Relaxed structures: Fm-3m MgSe(100) on I41/a CaMoO4(001)

2 cells of MgSe(100) on 1 of CaMoO4(001), with [010] along [100]; the film is strained by −4.4% and −4.4% in the plane and +2.8% along its normal. The learned potential PET-MAD placed the film on the substrate, for up to three pairs of terminations. DFT then relaxed up to 6 Å on each side of the interface, with the rest of the substrate held and the rest of the film rigid, and the same atoms of each slab alone.

The interface (7 Ca, 14 Mg, 7 Mo, 28 O and 14 Se atoms), relaxed in r2SCAN+rVV10:
70
Lattice="5.2092 0 0 0 5.2092 0 0 0 51.2" pbc="T T F"
O 4.327 1.164 6.707
O 0.876 4.057 6.705
Mo 5.205 0.004 7.681
Ca 2.602 2.605 7.734
O 1.283 0.893 8.584
O 3.923 4.317 8.583
O 3.955 1.758 9.52
O 1.255 3.451 9.522
Ca 2.603 0 10.457
Mo 0 2.604 10.462
O 0.802 1.357 11.434
O 4.406 3.852 11.433
O 3.404 1.343 12.343
O 1.805 3.866 12.343
Ca 0 0 13.311
Mo 2.605 2.605 13.311
O 1.343 1.805 14.279
O 3.866 3.404 14.279
O 3.866 0.799 15.169
O 1.343 4.41 15.169
Mo 2.605 0 16.137
Ca 0 2.605 16.137
O 1.805 1.262 17.105
O 3.404 3.947 17.105
O 4.41 1.262 17.995
O 0.799 3.947 17.995
Mo 0 0 18.963
Ca 2.605 2.605 18.963
O 1.262 0.799 19.931
O 3.947 4.41 19.931
O 3.959 1.808 20.835
O 1.252 3.401 20.836
Mo 0.001 2.603 21.811
Ca 2.605 5.208 21.792
O 0.828 1.333 22.748
O 4.383 3.875 22.747
O 3.488 1.377 23.647
O 1.725 3.83 23.655
Mo 2.607 2.601 24.598
Ca 0.001 5.207 24.607
O 1.441 1.632 25.518
O 3.782 3.561 25.518
Se 3.96 1.187 27.528
Se 1.266 4.003 27.53
Mg 1.353 1.397 27.629
Mg 3.874 3.792 27.629
Mg 3.934 1.252 30.334
Mg 1.294 3.936 30.335
Se 1.326 1.325 30.376
Se 3.901 3.862 30.376
Mg 1.312 1.29 33.17
Se 3.917 1.29 33.17
Se 1.312 3.895 33.17
Mg 3.917 3.895 33.17
Se 1.312 1.29 35.973
Mg 3.917 1.29 35.973
Mg 1.312 3.895 35.973
Se 3.917 3.895 35.973
Mg 1.312 1.29 38.775
Se 3.917 1.29 38.775
Se 1.312 3.895 38.775
Mg 3.917 3.895 38.775
Se 1.308 1.287 41.533
Se 3.912 3.892 41.533
Mg 3.913 1.288 41.675
Mg 1.308 3.893 41.675
Mg 1.307 1.287 44.202
Mg 3.912 3.892 44.202
Se 3.912 1.286 44.469
Se 1.308 3.891 44.469

The strained slab of Fm-3m MgSe(100) alone (14 Mg and 14 Se atoms), relaxed in r2SCAN+rVV10:
28
Lattice="5.2092 0 0 0 5.2092 0 0 0 30.24" pbc="T T F"
Se 3.915 1.287 6.601
Se 1.31 3.891 6.601
Mg 1.31 1.287 6.883
Mg 3.915 3.892 6.883
Mg 3.919 1.288 9.419
Mg 1.314 3.893 9.419
Se 1.314 1.288 9.54
Se 3.919 3.893 9.54
Mg 1.314 1.289 12.315
Se 3.919 1.289 12.315
Se 1.314 3.894 12.315
Mg 3.919 3.894 12.315
Se 1.314 1.289 15.118
Mg 3.919 1.289 15.118
Mg 1.314 3.894 15.118
Se 3.919 3.894 15.118
Mg 1.314 1.289 17.921
Se 3.919 1.289 17.921
Se 1.314 3.894 17.921
Mg 3.919 3.894 17.921
Se 1.31 1.286 20.678
Se 3.914 3.891 20.678
Mg 3.915 1.287 20.821
Mg 1.31 3.892 20.821
Mg 1.309 1.286 23.348
Mg 3.914 3.891 23.348
Se 3.914 1.286 23.614
Se 1.31 3.89 23.614
